Relaxed point defects in Nb3C2 (R-3m)

Each is one defect in a periodic cell, named by the atoms that it adds and removes. Nearby atoms may have rearranged, and its site needn't be the most stable one. Unless it was free, the lattice is the bulk crystal's, which may come from another functional.

One C vacancy (C23Nb36), relaxed in r2SCAN:
59
Lattice="4.7468 -8.2217 0 1.5823 6.3946 7.4837 -3.1645 -7.3082 7.4837" pbc="T T T"
Nb 3.167 -5.486 0.003
Nb 1.579 -2.736 0.003
Nb 0 0 0.001
Nb 3.168 -7.31 2.509
Nb 1.561 -4.58 2.487
Nb 0 -1.823 2.509
Nb 3.157 -10.961 4.964
Nb 1.579 -8.228 4.964
Nb 0.012 -5.474 4.998
Nb 3.172 -5.475 4.975
Nb 1.591 -2.737 4.975
Nb 4.751 -2.738 4.978
Nb -0.002 -0.001 5.012
Nb 3.167 -0.008 4.976
Nb 1.576 2.747 4.976
C 1.579 -11.878 6.148
C -0.003 -9.137 6.148
C 3.166 -9.135 6.154
C -1.578 -6.392 6.155
C 1.605 -6.408 6.164
C 4.746 -6.398 6.161
C 3.167 -3.652 6.152
C 0 -3.628 6.164
C 1.579 -0.913 6.161
C 4.753 -0.914 6.152
C 3.143 1.814 6.162
C 1.585 4.574 6.152
Nb 3.127 -7.287 7.442
Nb 0 -1.87 7.442
Nb 1.622 0.937 7.434
Nb 1.595 -10.041 7.487
Nb -0.005 -7.312 7.489
Nb -1.588 -4.57 7.489
Nb 1.591 -4.563 7.499
Nb 4.749 -4.582 7.493
Nb 3.153 -1.818 7.493
C 1.582 -13.7 8.815
C -0.008 -10.967 8.809
C -1.58 -8.223 8.815
C 1.593 -8.227 8.817
C 0.003 -5.479 8.813
C 3.172 -5.486 8.817
C -1.581 -2.728 8.817
C 1.582 -2.732 8.817
C 4.75 -2.739 8.813
C 3.153 -0.005 8.819
C 1.572 2.733 8.819
Nb 1.573 -11.876 9.983
Nb 3.136 -9.152 10.011
Nb -0.005 -9.143 9.983
Nb -1.576 -6.391 9.988
Nb 1.603 -6.406 9.97
Nb 3.17 -3.651 9.986
Nb 0 -3.63 9.97
Nb 1.597 -0.921 10.008
Nb 0.001 1.843 10.008
Nb 3.174 -7.309 12.46
Nb 1.573 -4.573 12.472
Nb 0.004 -1.819 12.46
